Relaxed structures from a DFT study of AlH3(N(CH3)3) adsorbed on Rh(111) precovered with 6.0 Cl per nm²

They can include metastable forms and reference structures, such as a clean host or a free molecule. Learned potentials proposed many of the starting structures, and made any amorphous part.

A slab (AlC3Cl6H12NRh64), relaxed in rev-vdW-DF2 with the first 32 atoms held:
87
Lattice="10.7803 0 0 -5.3901 9.336 0 0 0 25" pbc="T T F"
Rh 0 1.556 6
Rh 2.695 1.556 6
Rh 5.39 1.556 6
Rh 8.085 1.556 6
Rh -1.347 3.89 6
Rh 1.347 3.89 6
Rh 4.043 3.89 6
Rh 6.738 3.89 6
Rh -2.695 6.224 6
Rh 0 6.224 6
Rh 2.695 6.224 6
Rh 5.39 6.224 6
Rh -4.043 8.558 6
Rh -1.348 8.558 6
Rh 1.348 8.558 6
Rh 4.043 8.558 6
Rh 1.347 0.778 8.2
Rh 4.043 0.778 8.2
Rh 6.738 0.778 8.2
Rh 9.433 0.778 8.2
Rh 0 3.112 8.2
Rh 2.695 3.112 8.2
Rh 5.39 3.112 8.2
Rh 8.085 3.112 8.2
Rh -1.347 5.446 8.2
Rh 1.347 5.446 8.2
Rh 4.043 5.446 8.2
Rh 6.738 5.446 8.2
Rh -2.695 7.78 8.2
Rh 0 7.78 8.2
Rh 2.695 7.78 8.2
Rh 5.39 7.78 8.2
Rh 6.735 2.34 10.343
Rh 2.695 0.002 10.414
Rh 5.395 0.002 10.401
Rh 8.092 0.003 10.357
Rh 10.772 0.005 10.396
Rh 1.345 2.338 10.377
Rh 4.043 2.324 10.36
Rh 9.427 2.332 10.356
Rh -0.007 4.67 10.352
Rh 2.693 4.67 10.354
Rh 5.385 4.669 10.399
Rh 8.083 4.659 10.391
Rh -4.037 7.009 10.373
Rh -1.352 7.006 10.401
Rh 1.334 7.014 10.351
Rh 4.041 6.998 10.392
Rh 2.711 1.555 12.546
Rh 5.41 1.553 12.538
Rh 8.07 1.567 12.511
Rh 1.329 3.894 12.5
Rh -0.017 6.249 12.526
Rh 5.413 6.24 12.536
Rh -0.023 1.567 12.553
Rh -1.352 3.871 12.551
Rh 4.046 3.868 12.582
Rh 6.737 3.893 12.553
Rh -2.679 6.181 12.629
Rh 2.69 6.24 12.556
Rh -4.075 8.603 12.637
Rh -1.323 8.569 12.59
Rh 1.358 8.581 12.552
Rh 4.036 8.572 12.562
H 4.096 5.469 13.48
H -2.509 5.75 14.189
H -4.336 8.988 14.194
Cl 6.542 2.526 14.517
Cl 1.214 5.624 14.452
Cl -0.674 2.677 14.577
Cl 3.104 2.739 14.562
Al -3.066 7.566 14.556
Cl 2.763 8.716 14.585
Cl -1.264 8.568 15.321
H 4.85 6.906 15.44
H 5.774 5.369 15.461
C 5.543 6.284 16.023
N -3.978 7.043 16.28
H -2.826 5.274 16.509
H -5.009 8.893 16.456
H 5.077 6.019 16.986
C -4.309 8.282 17.043
C -3.056 6.186 17.078
H -3.392 8.854 17.23
H -2.127 6.733 17.281
H 7.237 5.908 18.026
H 5.998 8.007 18

A slab (AlC3Cl6H12NRh64), relaxed in rev-vdW-DF2 with the first 32 atoms held:
87
Lattice="10.7803 0 0 -5.3901 9.336 0 0 0 25" pbc="T T F"
Rh 0 1.556 6
Rh 2.695 1.556 6
Rh 5.39 1.556 6
Rh 8.085 1.556 6
Rh -1.347 3.89 6
Rh 1.347 3.89 6
Rh 4.043 3.89 6
Rh 6.738 3.89 6
Rh -2.695 6.224 6
Rh 0 6.224 6
Rh 2.695 6.224 6
Rh 5.39 6.224 6
Rh -4.043 8.558 6
Rh -1.348 8.558 6
Rh 1.348 8.558 6
Rh 4.043 8.558 6
Rh 1.347 0.778 8.2
Rh 4.043 0.778 8.2
Rh 6.738 0.778 8.2
Rh 9.433 0.778 8.2
Rh 0 3.112 8.2
Rh 2.695 3.112 8.2
Rh 5.39 3.112 8.2
Rh 8.085 3.112 8.2
Rh -1.347 5.446 8.2
Rh 1.347 5.446 8.2
Rh 4.043 5.446 8.2
Rh 6.738 5.446 8.2
Rh -2.695 7.78 8.2
Rh 0 7.78 8.2
Rh 2.695 7.78 8.2
Rh 5.39 7.78 8.2
Rh 5.39 4.669 10.35
Rh 5.385 0.016 10.377
Rh 8.08 0.009 10.408
Rh 1.343 2.34 10.357
Rh 4.033 2.33 10.365
Rh 6.733 2.332 10.361
Rh 9.436 2.324 10.366
Rh -0.016 4.664 10.379
Rh 2.699 4.668 10.372
Rh 8.063 4.662 10.368
Rh -1.347 7.001 10.388
Rh 1.348 7.017 10.361
Rh 4.026 7.01 10.404
Rh 6.728 7.007 10.364
Rh -2.679 9.332 10.378
Rh 5.389 9.328 10.393
Rh 0.019 1.557 12.544
Rh 2.671 1.558 12.55
Rh 5.373 1.554 12.527
Rh -1.37 3.886 12.542
Rh 1.345 3.873 12.522
Rh 4.024 3.898 12.517
Rh 6.722 3.919 12.526
Rh -2.739 6.202 12.529
Rh 2.684 6.244 12.539
Rh 8.117 1.558 12.555
Rh -0.001 6.203 12.564
Rh 5.356 6.207 12.611
Rh -4.015 8.559 12.596
Rh -1.331 8.584 12.614
Rh 1.34 8.595 12.564
Rh 4.005 8.576 12.595
H -1.423 6.874 13.464
H 5.122 5.875 14.189
H -3.599 8.729 14.162
Cl 5.203 3.149 14.47
Cl 1.403 5.657 14.493
Cl 1.423 2.077 14.556
Cl 8.671 2.836 14.565
Al 5.742 7.591 14.556
Cl 0.091 8.954 14.614
Cl 3.956 8.634 15.293
H -3.007 5.503 15.42
H -2.158 7.072 15.596
C -2.86 6.376 16.072
N 6.615 7.061 16.301
H 5.571 5.216 16.438
H -3.278 8.974 16.563
H -2.449 6.045 17.04
C 5.705 6.132 17.031
C -3.928 8.285 17.119
H 4.732 6.614 17.184
H -4.885 8.78 17.326
H 6.152 5.874 18.004
H -3.439 8.002 18.065

A slab (AlC3Cl6H12NRh64), relaxed in rev-vdW-DF2 with the first 32 atoms held:
87
Lattice="10.7803 0 0 -5.3901 9.336 0 0 0 25" pbc="T T F"
Rh 0 1.556 6
Rh 2.695 1.556 6
Rh 5.39 1.556 6
Rh 8.085 1.556 6
Rh -1.347 3.89 6
Rh 1.347 3.89 6
Rh 4.043 3.89 6
Rh 6.738 3.89 6
Rh -2.695 6.224 6
Rh 0 6.224 6
Rh 2.695 6.224 6
Rh 5.39 6.224 6
Rh -4.043 8.558 6
Rh -1.348 8.558 6
Rh 1.348 8.558 6
Rh 4.043 8.558 6
Rh 1.347 0.778 8.2
Rh 4.043 0.778 8.2
Rh 6.738 0.778 8.2
Rh 9.433 0.778 8.2
Rh 0 3.112 8.2
Rh 2.695 3.112 8.2
Rh 5.39 3.112 8.2
Rh 8.085 3.112 8.2
Rh -1.347 5.446 8.2
Rh 1.347 5.446 8.2
Rh 4.043 5.446 8.2
Rh 6.738 5.446 8.2
Rh -2.695 7.78 8.2
Rh 0 7.78 8.2
Rh 2.695 7.78 8.2
Rh 5.39 7.78 8.2
Rh 8.086 0.015 10.372
Rh 10.763 0 10.4
Rh -1.345 2.337 10.359
Rh 1.36 2.332 10.367
Rh 6.713 2.339 10.374
Rh 4.035 2.35 10.374
Rh -2.7 4.674 10.358
Rh -0.012 4.673 10.406
Rh 2.691 4.681 10.425
Rh 5.397 4.667 10.396
Rh -4.048 7.01 10.364
Rh -1.353 7.017 10.401
Rh 1.336 6.992 10.378
Rh 4.042 7.005 10.359
Rh -2.698 9.328 10.37
Rh 0.005 9.326 10.371
Rh 8.074 1.549 12.53
Rh 2.699 1.569 12.516
Rh 5.396 1.561 12.53
Rh -1.352 3.896 12.519
Rh 6.706 3.886 12.541
Rh -1.338 8.543 12.544
Rh 1.338 8.567 12.521
Rh 4.042 8.599 12.543
Rh 0.008 1.559 12.554
Rh 1.348 3.881 12.572
Rh 4.037 3.915 12.631
Rh -2.652 6.202 12.57
Rh -0.01 6.216 12.63
Rh 2.673 6.213 12.55
Rh 5.344 6.207 12.56
Rh -4.061 8.625 12.596
H -2.488 6.021 14.187
H 5.123 6.157 14.185
H -4.13 8.866 14.225
Cl 4.2 0.688 14.44
Cl 7.985 3.009 14.438
Al -4.038 7.003 14.364
Cl 2.699 7.916 14.425
Cl 0.726 2.623 14.56
Cl 3.99 3.998 14.967
Cl -0.034 6.15 14.966
N -4.014 6.967 16.337
H 6.275 4.896 16.377
H -2.745 5.265 16.437
H -1.973 7.56 16.406
H 4.662 6.715 16.505
H 5.217 8.421 16.471
H -3.155 8.906 16.508
C 7.04 5.569 16.79
C 5.437 7.412 16.85
C -2.937 7.878 16.828
H 7.012 5.536 17.891
H -2.898 7.833 17.927
H 5.46 7.429 17.951

A slab (AlC3Cl6H12NRh64), relaxed in rev-vdW-DF2 with the first 32 atoms held:
87
Lattice="10.7803 0 0 -5.3901 9.336 0 0 0 25" pbc="T T F"
Rh 0 1.556 6
Rh 2.695 1.556 6
Rh 5.39 1.556 6
Rh 8.085 1.556 6
Rh -1.347 3.89 6
Rh 1.347 3.89 6
Rh 4.043 3.89 6
Rh 6.738 3.89 6
Rh -2.695 6.224 6
Rh 0 6.224 6
Rh 2.695 6.224 6
Rh 5.39 6.224 6
Rh -4.043 8.558 6
Rh -1.348 8.558 6
Rh 1.348 8.558 6
Rh 4.043 8.558 6
Rh 1.347 0.778 8.2
Rh 4.043 0.778 8.2
Rh 6.738 0.778 8.2
Rh 9.433 0.778 8.2
Rh 0 3.112 8.2
Rh 2.695 3.112 8.2
Rh 5.39 3.112 8.2
Rh 8.085 3.112 8.2
Rh -1.347 5.446 8.2
Rh 1.347 5.446 8.2
Rh 4.043 5.446 8.2
Rh 6.738 5.446 8.2
Rh -2.695 7.78 8.2
Rh 0 7.78 8.2
Rh 2.695 7.78 8.2
Rh 5.39 7.78 8.2
Rh 8.086 0.015 10.372
Rh 10.763 0.001 10.4
Rh -1.345 2.338 10.359
Rh 1.36 2.332 10.367
Rh 6.713 2.339 10.374
Rh 4.035 2.35 10.374
Rh -2.699 4.674 10.358
Rh -0.012 4.674 10.406
Rh 2.691 4.681 10.425
Rh 5.397 4.667 10.396
Rh -4.048 7.01 10.364
Rh -1.353 7.017 10.401
Rh 1.336 6.992 10.378
Rh 4.042 7.005 10.359
Rh -2.698 9.328 10.369
Rh 0.005 9.326 10.371
Rh 8.073 1.549 12.53
Rh 2.699 1.569 12.517
Rh 5.396 1.561 12.53
Rh -1.352 3.896 12.519
Rh 6.706 3.886 12.541
Rh -1.338 8.543 12.544
Rh 1.338 8.567 12.521
Rh 4.042 8.6 12.543
Rh 0.008 1.559 12.554
Rh 1.348 3.881 12.572
Rh 4.037 3.916 12.632
Rh -2.652 6.202 12.569
Rh -0.011 6.217 12.631
Rh 2.673 6.213 12.55
Rh 5.344 6.207 12.559
Rh -4.062 8.625 12.596
H -2.489 6.019 14.185
H 5.122 6.157 14.184
H -4.133 8.866 14.225
Cl 4.195 0.69 14.439
Cl 7.982 3.007 14.439
Al -4.039 7.003 14.363
Cl 2.699 7.916 14.425
Cl 0.722 2.627 14.561
Cl 3.995 3.997 14.968
Cl -0.038 6.158 14.968
N -4.015 6.963 16.337
H 6.329 4.88 16.375
H -2.701 5.296 16.433
H -1.989 7.61 16.411
H 4.67 6.652 16.504
H 5.177 8.373 16.472
H -3.207 8.925 16.509
C 7.078 5.573 16.788
C 5.425 7.371 16.849
C -2.963 7.903 16.829
H 7.051 5.537 17.889
H -2.925 7.859 17.929
H 5.446 7.388 17.951

A slab (AlC3Cl6H12NRh64), relaxed in rev-vdW-DF2 with the first 32 atoms held:
87
Lattice="10.7803 0 0 -5.3901 9.336 0 0 0 25" pbc="T T F"
Rh 0 1.556 6
Rh 2.695 1.556 6
Rh 5.39 1.556 6
Rh 8.085 1.556 6
Rh -1.347 3.89 6
Rh 1.347 3.89 6
Rh 4.043 3.89 6
Rh 6.738 3.89 6
Rh -2.695 6.224 6
Rh 0 6.224 6
Rh 2.695 6.224 6
Rh 5.39 6.224 6
Rh -4.043 8.558 6
Rh -1.348 8.558 6
Rh 1.348 8.558 6
Rh 4.043 8.558 6
Rh 1.347 0.778 8.2
Rh 4.043 0.778 8.2
Rh 6.738 0.778 8.2
Rh 9.433 0.778 8.2
Rh 0 3.112 8.2
Rh 2.695 3.112 8.2
Rh 5.39 3.112 8.2
Rh 8.085 3.112 8.2
Rh -1.347 5.446 8.2
Rh 1.347 5.446 8.2
Rh 4.043 5.446 8.2
Rh 6.738 5.446 8.2
Rh -2.695 7.78 8.2
Rh 0 7.78 8.2
Rh 2.695 7.78 8.2
Rh 5.39 7.78 8.2
Rh 6.739 2.337 10.347
Rh -4.042 7.003 10.339
Rh 0.004 0.005 10.355
Rh 2.685 0.002 10.358
Rh -1.349 2.338 10.398
Rh 1.342 2.326 10.407
Rh 4.039 2.332 10.373
Rh -0.007 4.668 10.394
Rh 2.688 4.658 10.379
Rh 5.373 4.679 10.358
Rh 8.082 4.669 10.399
Rh -1.35 7.007 10.398
Rh 1.342 7.009 10.399
Rh 4.035 7.009 10.401
Rh -0.008 9.334 10.351
Rh 2.695 9.331 10.358
Rh 5.385 1.561 12.487
Rh 8.083 1.588 12.523
Rh 6.719 3.904 12.548
Rh -2.699 6.221 12.549
Rh 2.691 6.198 12.537
Rh 5.39 6.236 12.539
Rh -4.042 8.54 12.509
Rh -0.005 1.55 12.552
Rh 2.693 1.539 12.557
Rh 1.395 3.849 12.63
Rh -1.388 3.881 12.59
Rh 4.046 3.917 12.55
Rh -0.019 6.285 12.632
Rh -1.373 8.574 12.557
Rh 1.338 8.553 12.573
Rh 4.086 8.564 12.586
H 2.74 7.711 13.476
H 1.605 3.438 14.184
H -0.238 6.674 14.2
Cl 6.787 0.774 14.439
Al 0.337 4.865 14.534
Cl 6.806 6.845 14.479
Cl 3.343 0.44 14.585
Cl 10.23 0.429 14.589
Cl 5.292 3.794 14.579
Cl -1.485 3.873 15.271
H 3.165 5.608 15.389
H 2.203 7.104 15.601
C 2.478 6.145 16.058
N 1.248 5.33 16.281
H 2.362 3.521 16.352
H 0.02 7.03 16.615
C 1.629 4.061 16.967
H 2.974 6.326 17.026
H 0.737 3.437 17.107
C 0.309 6.108 17.139
H -0.587 5.51 17.341
H 2.078 4.295 17.945
H 0.809 6.369 18.085
